Relaxed structures: Fm-3m ScS(100) on Fm-3m YP(100)

5 cells of ScS(100) on 4 of YP(100), with [031] along [011]; the film is strained by −2.6% and −2.6% in the plane and +0.8% along its normal. The learned potential PET-MAD placed the film on the substrate, for up to three pairs of terminations. DFT then relaxed up to 6 Å on each side of the interface, with the rest of the substrate held and the rest of the film rigid, and the same atoms of each slab alone.

The interface (20 P, 25 S, 25 Sc and 20 Y atoms), relaxed in r2SCAN+rVV10:
90
Lattice="8.018 0 0 0 8.018 0 0 0 38.4" pbc="T T F"
P 2.005 2.008 6.716
P 6.014 2.008 6.716
P 2.005 6.017 6.716
P 6.014 6.017 6.716
Y -0.001 0.004 6.835
Y 4.008 0.004 6.835
Y -0.001 4.013 6.835
Y 4.008 4.013 6.835
P 4.006 0.002 9.589
P 8.015 0.002 9.589
Y 2.004 2.006 9.562
Y 6.013 2.006 9.562
P 4.006 4.011 9.589
P 8.015 4.011 9.589
Y 2.004 6.015 9.562
Y 6.013 6.015 9.562
Y 0 0 12.408
Y 4.009 0 12.408
P 2.005 2.005 12.408
P 6.013 2.005 12.408
Y 0 4.009 12.408
Y 4.009 4.009 12.408
P 2.005 6.013 12.408
P 6.013 6.013 12.408
Y 2.003 2.027 15.217
Y 6.04 2.007 15.221
P 4.012 4.007 15.245
Y 1.982 6.008 15.216
Y 6.018 5.986 15.221
P 0 8.017 15.243
P 4.013 8.017 15.23
P 0 4.008 15.257
Y 0.017 0.007 17.944
Y 4.014 3.985 17.95
Y 4.022 7.996 17.877
Y 0.006 4.021 18.04
P 6.09 1.947 18.185
P 2.063 2.06 18.163
P 5.957 5.94 18.183
P 1.944 6.063 18.155
Sc 7.008 1.792 21.021
S 7.915 4.145 20.973
S 1.444 0.894 21.134
S 4.646 2.606 21.102
Sc 2.252 3.273 21.109
Sc 5.561 5.051 21.053
Sc 0.768 6.502 21.138
S 6.321 7.42 21.128
S 3.153 5.748 21.154
Sc 3.878 0.179 21.402
Sc 7.906 4.16 23.645
Sc 1.474 0.942 23.72
S 7.092 1.77 23.72
Sc 4.683 2.575 23.705
S 2.279 3.356 23.741
S 5.513 4.972 23.729
Sc 3.107 5.762 23.726
Sc 6.305 7.382 23.714
S 0.69 6.554 23.752
S 3.893 0.159 23.851
Sc 3.893 0.156 26.377
S 1.488 0.958 26.377
Sc 7.1 1.759 26.377
S 4.695 2.561 26.377
Sc 2.29 3.363 26.377
S 7.902 4.165 26.377
Sc 5.497 4.967 26.377
S 3.091 5.768 26.377
Sc 0.686 6.57 26.377
S 6.299 7.372 26.377
S 3.891 0.149 28.927
S 7.099 1.753 28.927
S 2.288 3.357 28.927
S 5.495 4.96 28.927
S 0.684 6.564 28.927
Sc 1.488 0.951 29.039
Sc 4.695 2.555 29.039
Sc 7.902 4.158 29.039
Sc 3.091 5.762 29.039
Sc 6.298 7.365 29.039
Sc 3.893 0.15 31.395
Sc 7.1 1.754 31.395
Sc 2.289 3.357 31.395
Sc 5.497 4.961 31.395
Sc 0.686 6.564 31.395
S 1.487 0.952 31.753
S 4.694 2.555 31.753
S 7.901 4.159 31.753
S 3.091 5.762 31.753
S 6.298 7.366 31.753

The strained slab of Fm-3m ScS(100) alone (25 S and 25 Sc atoms), relaxed in r2SCAN+rVV10:
50
Lattice="8.018 0 0 0 8.018 0 0 0 24" pbc="T T F"
S 1.494 0.951 6.593
S 4.701 2.554 6.593
S 7.909 4.158 6.593
S 3.098 5.761 6.593
S 6.305 7.365 6.593
Sc 3.9 0.149 6.958
Sc 7.107 1.752 6.958
Sc 2.296 3.356 6.958
Sc 5.503 4.96 6.958
Sc 0.692 6.563 6.958
Sc 1.494 0.952 9.294
Sc 4.701 2.555 9.294
Sc 7.908 4.159 9.294
Sc 3.098 5.762 9.294
Sc 6.305 7.366 9.294
S 3.899 0.15 9.436
S 7.107 1.753 9.436
S 2.296 3.357 9.436
S 5.503 4.96 9.436
S 0.692 6.564 9.436
Sc 3.899 0.153 12.004
S 1.494 0.955 12.004
Sc 7.107 1.756 12.004
S 4.701 2.558 12.004
Sc 2.296 3.36 12.004
S 7.908 4.162 12.004
Sc 5.503 4.964 12.004
S 3.098 5.766 12.004
Sc 0.692 6.567 12.004
S 6.305 7.369 12.004
S 3.898 0.146 14.554
S 7.105 1.75 14.554
S 2.294 3.354 14.554
S 5.501 4.957 14.554
S 0.69 6.561 14.554
Sc 1.494 0.948 14.666
Sc 4.701 2.552 14.666
Sc 7.908 4.155 14.666
Sc 3.098 5.759 14.666
Sc 6.305 7.362 14.666
Sc 3.899 0.147 17.022
Sc 7.106 1.751 17.022
Sc 2.296 3.354 17.022
Sc 5.503 4.958 17.022
Sc 0.692 6.562 17.022
S 1.493 0.949 17.38
S 4.7 2.552 17.38
S 7.908 4.156 17.38
S 3.097 5.76 17.38
S 6.304 7.363 17.38
